Relaxed structures: Fd-3m Ge(110) on Cm ScAl3N4(010) [wurtzite (11-20)]

5 cells of Ge(110) on 2 of ScAl3N4(010), with [001] along [001]; the film is strained by +1.1% and −1.2% in the plane and +0.3% along its normal. The learned potential PET-MAD placed the film on the substrate, for up to three pairs of terminations. DFT then relaxed up to 6 Å on each side of the interface, with the rest of the substrate held and the rest of the film rigid, and the same atoms of each slab alone.

The strained slab of Fd-3m Ge(110) alone (Ge110H10), relaxed in r2SCAN+rVV10:
120
Lattice="5.592 0 0 0.0007 20.2223 0 0 0 35.84" pbc="T T F"
Ge 2.629 1.396 7.133
Ge 2.629 5.441 7.133
Ge 2.63 9.485 7.133
Ge 2.63 13.53 7.133
Ge 2.63 17.574 7.133
Ge 3.829 3.42 7.908
Ge 3.829 7.464 7.908
Ge 3.829 11.509 7.909
Ge 3.829 15.553 7.908
Ge 3.829 19.597 7.909
Ge 1.51 1.392 9.404
Ge 1.51 5.437 9.403
Ge 1.51 9.481 9.403
Ge 1.51 13.525 9.403
Ge 1.51 17.57 9.403
Ge 0.098 3.414 9.46
Ge 0.098 7.459 9.46
Ge 0.097 11.503 9.46
Ge 0.098 15.548 9.46
Ge 0.098 19.592 9.46
Ge 2.866 1.391 11.458
Ge 4.266 3.413 11.482
Ge 2.866 5.435 11.457
Ge 4.266 7.458 11.482
Ge 2.866 9.48 11.457
Ge 4.266 11.502 11.482
Ge 2.866 13.524 11.457
Ge 4.266 15.546 11.482
Ge 2.867 17.569 11.457
Ge 4.266 19.591 11.482
Ge 1.479 1.388 13.484
Ge 0.087 3.41 13.484
Ge 1.479 5.432 13.484
Ge 0.088 7.454 13.484
Ge 1.479 9.477 13.484
Ge 0.088 11.499 13.484
Ge 1.479 13.521 13.484
Ge 0.088 15.543 13.484
Ge 1.48 17.566 13.484
Ge 0.088 19.588 13.484
Ge 2.883 1.388 15.491
Ge 4.275 3.41 15.491
Ge 2.884 5.432 15.491
Ge 4.275 7.455 15.491
Ge 2.884 9.476 15.491
Ge 4.275 11.499 15.491
Ge 2.884 13.521 15.491
Ge 4.276 15.543 15.491
Ge 2.884 17.565 15.491
Ge 4.276 19.588 15.491
Ge 1.479 1.388 17.498
Ge 0.087 3.41 17.498
Ge 1.479 5.432 17.498
Ge 0.088 7.454 17.498
Ge 1.479 9.477 17.498
Ge 0.088 11.499 17.498
Ge 1.479 13.521 17.498
Ge 0.088 15.543 17.498
Ge 1.48 17.566 17.498
Ge 0.088 19.588 17.498
Ge 2.883 1.388 19.505
Ge 4.275 3.41 19.505
Ge 2.884 5.432 19.505
Ge 4.275 7.455 19.505
Ge 2.884 9.476 19.505
Ge 4.275 11.499 19.505
Ge 2.884 13.521 19.505
Ge 4.276 15.543 19.505
Ge 2.884 17.565 19.505
Ge 4.276 19.588 19.505
Ge 1.479 1.388 21.512
Ge 0.087 3.41 21.512
Ge 1.479 5.432 21.512
Ge 0.088 7.454 21.512
Ge 1.479 9.477 21.512
Ge 0.088 11.499 21.512
Ge 1.479 13.521 21.512
Ge 0.088 15.543 21.512
Ge 1.48 17.566 21.512
Ge 0.088 19.588 21.512
Ge 2.884 1.391 23.517
Ge 4.277 3.413 23.517
Ge 2.885 5.435 23.517
Ge 4.277 7.457 23.517
Ge 2.885 9.48 23.517
Ge 4.277 11.502 23.517
Ge 2.885 13.524 23.517
Ge 4.278 15.546 23.517
Ge 2.885 17.569 23.517
Ge 4.278 19.591 23.517
Ge 1.481 1.393 25.523
Ge 0.087 3.415 25.524
Ge 1.481 5.438 25.523
Ge 0.087 7.46 25.524
Ge 1.481 9.482 25.523
Ge 0.088 11.504 25.524
Ge 1.481 13.527 25.523
Ge 0.088 15.549 25.524
Ge 1.481 17.571 25.523
Ge 0.088 19.593 25.524
Ge 2.901 1.398 27.503
Ge 4.261 3.42 27.506
Ge 2.902 5.442 27.503
Ge 4.262 7.465 27.506
Ge 2.902 9.487 27.503
Ge 4.262 11.509 27.506
Ge 2.902 13.531 27.503
Ge 4.262 15.553 27.506
Ge 2.902 17.576 27.503
Ge 4.262 19.598 27.506
H 1.982 1.396 28.739
H 5.185 3.417 28.738
H 1.982 5.441 28.739
H 5.185 7.462 28.738
H 1.982 9.485 28.739
H 5.185 11.506 28.738
H 1.982 13.529 28.739
H 5.185 15.551 28.738
H 1.982 17.574 28.739
H 5.186 19.595 28.738
